Relaxed surfaces of Ni2Pd13 (P-1)

Miller indices refer to the conventional cell with roughly a = 4.8 Å, b = 6.8 Å, c = 7.3 Å, alpha = 71.7°, beta = 84.0°, gamma = 89.8°. A slab's termination, or an adsorbate's site, needn't be the most stable one. Unless it was free, the lattice is the bulk crystal's, which may come from another functional.

A (11-2) slab (10 Ni and 65 Pd atoms, net moment 33.8 μB), relaxed in r2SCAN:
75
Lattice="8.1776 0 0 -3.9821 11.8653 0 0 0 23.3742" pbc="T T F"
Pd 1.373 2.386 7.205
Pd 4.118 2.376 7.195
Pd 6.816 2.412 7.2
Pd 2.823 4.734 7.186
Pd -0.059 4.818 7.194
Pd 4.285 7.032 7.158
Pd 1.475 7.11 7.243
Pd -2.575 9.422 7.174
Pd 0.123 9.46 7.191
Pd -3.956 11.806 7.246
Pd -1.236 11.842 7.188
Pd 1.494 11.853 7.205
Ni 5.485 4.732 7.315
Ni -1.286 7.132 7.327
Pd 2.909 9.424 7.304
Pd -1.354 5.565 9.422
Pd 4.106 5.564 9.429
Pd 0.081 7.906 9.447
Ni 2.771 7.894 9.4
Pd 5.447 7.962 9.424
Pd -1.275 10.294 9.449
Ni 4.177 10.314 9.4
Pd 1.365 0.791 9.455
Pd 4.128 0.769 9.497
Pd 6.835 0.792 9.471
Pd 0.026 3.182 9.472
Pd 2.747 3.162 9.466
Pd 5.471 3.159 9.463
Pd 1.397 5.536 9.466
Pd 1.495 10.263 9.46
Pd 4.053 8.768 11.561
Pd -2.674 11.081 11.64
Pd 2.785 1.534 11.697
Pd -0.013 1.613 11.734
Ni 5.427 1.607 11.697
Pd 4.115 3.936 11.695
Pd 6.823 3.959 11.702
Pd 0.027 6.336 11.712
Pd 2.745 6.347 11.687
Pd 5.463 6.358 11.662
Pd -1.333 8.735 11.672
Pd 1.376 8.758 11.679
Ni 0.063 11.087 11.677
Pd 2.705 11.16 11.677
Pd 1.438 3.926 11.813
Pd 2.638 0.037 13.903
Pd 8.107 0.038 13.919
Pd 5.344 0.06 13.877
Pd 3.996 2.431 13.915
Pd 6.766 2.4 13.925
Pd 0.044 4.732 13.95
Pd 5.409 4.788 13.927
Pd 1.385 7.13 13.945
Pd 4.094 7.158 13.908
Pd -2.713 9.512 13.902
Pd 0.02 9.535 13.911
Pd 2.743 9.532 13.909
Ni 1.314 2.38 13.974
Ni 2.719 4.8 13.974
Pd -1.333 7.129 13.952
Ni -1.401 5.562 16.047
Pd 1.269 0.888 16.129
Pd 2.582 3.27 16.07
Pd 4.015 5.584 16.131
Ni 0.005 7.962 16.059
Pd 3.997 0.841 16.17
Pd 6.726 0.852 16.186
Pd 5.368 3.234 16.183
Pd -0.112 3.272 16.201
Pd 1.205 5.662 16.216
Pd -2.628 7.876 16.181
Pd 2.668 7.96 16.188
Pd -1.325 10.282 16.174
Pd 1.372 10.318 16.18
Pd 4.118 10.308 16.169

A (031) slab (10 Ni and 65 Pd atoms, net moment 34 μB), relaxed in r2SCAN:
75
Lattice="4.7431 0 0 -2.1382 20.5696 0 0 0 23.3132" pbc="T T F"
Pd 0.826 1.347 7.185
Pd 3.208 2.758 7.24
Pd 0.807 4.119 7.217
Pd 3.237 5.503 7.175
Pd 0.884 6.899 7.159
Pd 3.249 8.343 7.231
Pd 0.816 9.662 7.249
Pd 1.01 12.32 7.168
Pd -1.387 13.707 7.178
Pd 0.967 15.082 7.197
Pd 1.074 17.751 7.198
Pd -1.314 19.098 7.181
Pd 1.052 20.531 7.175
Ni 3.309 10.962 7.335
Ni -1.355 16.414 7.339
Ni 4.05 4.092 9.355
Pd 1.712 5.442 9.396
Pd -0.666 6.837 9.409
Pd 1.706 8.236 9.426
Ni -0.631 9.58 9.431
Pd 1.804 10.932 9.418
Pd -0.578 12.281 9.413
Pd 1.794 13.692 9.436
Pd -0.588 15.07 9.446
Pd 1.851 19.161 9.443
Pd -0.514 20.541 9.419
Pd 3.987 1.392 9.471
Pd 1.568 2.74 9.465
Pd 1.801 16.442 9.491
Pd -0.573 17.795 9.476
Ni 0.097 2.695 11.636
Pd 2.582 4.027 11.57
Pd 0.145 5.367 11.578
Pd 2.503 6.796 11.635
Pd 0.146 8.181 11.631
Pd 2.408 1.348 11.653
Pd 2.565 9.569 11.654
Pd 0.16 10.911 11.659
Pd 2.579 12.299 11.682
Pd 0.222 13.683 11.679
Pd 2.581 15.113 11.736
Pd 0.144 16.452 11.743
Ni 2.628 17.785 11.677
Pd 0.318 19.132 11.66
Pd -2.078 20.525 11.657
Pd 3.298 2.684 13.838
Pd 0.924 4.037 13.822
Pd 1.158 17.739 13.848
Pd -1.262 19.088 13.842
Pd 0.875 1.319 13.87
Pd 3.313 5.41 13.867
Pd 0.931 6.787 13.877
Pd 3.303 8.199 13.901
Pd 0.922 9.548 13.895
Ni 3.357 10.899 13.882
Pd 1.019 12.243 13.887
Pd -1.352 13.642 13.904
Pd 1.014 15.037 13.917
Pd 1.101 20.508 13.894
Ni -1.325 16.387 13.958
Ni 4.081 4.066 15.974
Ni -0.584 9.518 15.979
Pd 4.04 1.382 16.132
Pd 1.651 2.728 16.115
Pd 1.759 5.397 16.116
Pd -0.63 6.772 16.135
Pd 1.715 8.16 16.146
Pd 1.909 10.817 16.064
Pd -0.524 12.137 16.082
Pd -0.512 14.977 16.138
Pd 1.918 16.36 16.096
Pd -0.483 17.721 16.073
Pd 1.9 19.133 16.128
Pd -0.465 20.518 16.138
Pd 1.841 13.581 16.155

A (113) slab (10 Ni and 65 Pd atoms, net moment 34.1 μB), relaxed in r2SCAN:
75
Lattice="8.1776 0 0 1.421 11.9263 0 0 0 23.334" pbc="T T F"
Pd 5.539 1.611 7.187
Pd 8.237 1.602 7.222
Pd 4.11 3.973 7.248
Pd 6.937 4.018 7.174
Pd 8.305 6.34 7.182
Pd 2.917 6.361 7.172
Pd 1.525 8.741 7.203
Pd 4.277 8.702 7.191
Pd 6.974 8.731 7.202
Pd 5.595 11.128 7.192
Pd 2.875 11.152 7.208
Pd 8.328 11.164 7.246
Pd 2.767 1.666 7.268
Ni 1.494 3.98 7.316
Ni 5.624 6.354 7.326
Pd 4.227 0.804 9.429
Ni 6.951 0.807 9.359
Ni 2.877 3.18 9.415
Pd 5.596 3.17 9.423
Pd 8.379 3.188 9.392
Pd 1.549 5.539 9.411
Pd 4.253 5.559 9.433
Pd 6.971 5.581 9.422
Pd 1.411 0.773 9.491
Pd 2.889 7.944 9.451
Pd 5.609 7.959 9.48
Pd 8.342 7.951 9.457
Pd 4.255 10.326 9.451
Pd 6.964 10.322 9.487
Pd 1.493 10.361 9.507
Pd 5.703 0.015 11.588
Pd 7.024 2.329 11.597
Pd 1.565 2.386 11.608
Pd 4.259 2.383 11.634
Pd 2.9 4.763 11.667
Pd 5.634 4.767 11.668
Pd 8.344 4.759 11.666
Pd 1.542 7.143 11.7
Pd 4.236 7.14 11.726
Pd 6.954 7.197 11.737
Pd 2.929 9.549 11.68
Ni 5.651 9.548 11.675
Pd 8.275 9.511 11.746
Ni 1.571 11.904 11.659
Pd 4.292 11.903 11.654
Pd 4.389 8.753 13.843
Pd 5.729 11.092 13.827
Pd 8.435 11.13 13.847
Pd 0.192 1.567 13.854
Pd 2.911 1.582 13.883
Pd 5.636 1.575 13.877
Pd 7.008 3.945 13.912
Pd 1.548 3.967 13.901
Pd 4.252 3.987 13.923
Ni 2.924 6.346 13.919
Pd 5.6 6.338 13.942
Pd 8.383 6.356 13.912
Pd 1.574 8.722 13.905
Pd 2.966 11.126 13.883
Ni 7.028 8.719 13.975
Ni 8.354 3.172 16.008
Ni 4.306 5.546 16.018
Pd 1.524 0.824 16.143
Pd 4.276 0.785 16.131
Pd 7.004 0.795 16.133
Pd 1.691 5.553 16.086
Pd 3.033 7.86 16.066
Pd 5.741 7.924 16.112
Pd 8.439 7.915 16.147
Pd 1.627 10.324 16.142
Pd 4.346 10.3 16.126
Pd 7.071 10.289 16.088
Pd 2.884 3.165 16.162
Pd 5.674 3.186 16.153
Pd 7.041 5.508 16.16

A (2-10) slab (10 Ni and 65 Pd atoms, net moment 34.2 μB), relaxed in r2SCAN:
75
Lattice="7.2629 0 0 2.5615 13.4658 0 0 0 23.3902" pbc="T T F"
Pd 5.103 1.714 7.212
Pd 7.757 2.658 7.234
Pd 5.684 4.449 7.222
Pd 3.609 6.248 7.234
Pd 8.788 8.08 7.237
Pd 4.147 8.995 7.21
Pd 6.729 9.935 7.243
Pd 9.308 10.799 7.204
Pd 4.741 11.814 7.244
Pd 9.799 13.461 7.21
Pd 3.062 3.55 7.266
Pd 1.044 5.4 7.33
Pd 6.238 7.167 7.268
Ni 2.548 0.941 7.386
Ni 7.275 12.554 7.393
Ni 2.567 5.056 9.425
Ni 7.744 6.865 9.417
Pd 3.045 7.723 9.44
Pd 3.594 10.458 9.446
Pd 4.097 0.567 9.473
Pd 6.708 1.46 9.464
Pd 2.038 2.391 9.496
Pd 4.629 3.268 9.469
Pd 7.28 4.209 9.504
Pd 5.159 5.951 9.465
Pd 5.673 8.646 9.467
Pd 8.246 9.562 9.496
Pd 8.739 12.232 9.452
Pd 4.107 13.144 9.511
Pd 6.188 11.376 9.581
Pd 1.986 6.498 11.581
Pd 5.639 0.214 11.683
Pd 1.002 1.144 11.711
Pd 3.574 2.056 11.738
Pd 6.188 2.947 11.697
Pd 4.068 4.732 11.668
Pd 6.714 5.642 11.722
Pd 4.594 7.426 11.693
Pd 7.207 8.317 11.652
Pd 2.517 9.229 11.679
Pd 5.143 10.159 11.708
Ni 7.713 11.016 11.685
Pd 3.04 11.92 11.695
Ni 5.63 12.824 11.705
Pd 1.532 3.875 11.81
Pd 7.155 12.463 13.809
Pd 2.535 0.812 13.895
Pd 5.109 1.727 13.923
Pd 5.622 4.422 13.925
Pd 3.501 6.165 13.886
Pd 6.152 7.106 13.921
Pd 8.744 7.983 13.894
Pd 4.074 8.914 13.926
Pd 6.685 9.807 13.917
Pd 9.236 10.695 13.88
Pd 4.604 11.608 13.938
Pd 9.749 13.382 13.944
Pd 7.737 2.65 13.95
Ni 3.038 3.508 13.973
Ni 8.215 5.317 13.965
Ni 8.234 9.432 16.004
Ni 6.068 11.285 15.998
Pd 4.053 0.438 16.147
Pd 4.543 3.207 16.122
Pd 2.475 4.974 16.06
Pd 7.719 6.824 16.124
Pd 8.602 12.025 16.146
Pd 6.634 1.379 16.18
Pd 1.993 2.293 16.153
Pd 7.173 4.125 16.157
Pd 5.098 5.925 16.168
Pd 3.024 7.716 16.156
Pd 5.679 8.659 16.178
Pd 3.544 10.378 16.18
Pd 4.035 13.04 16.186
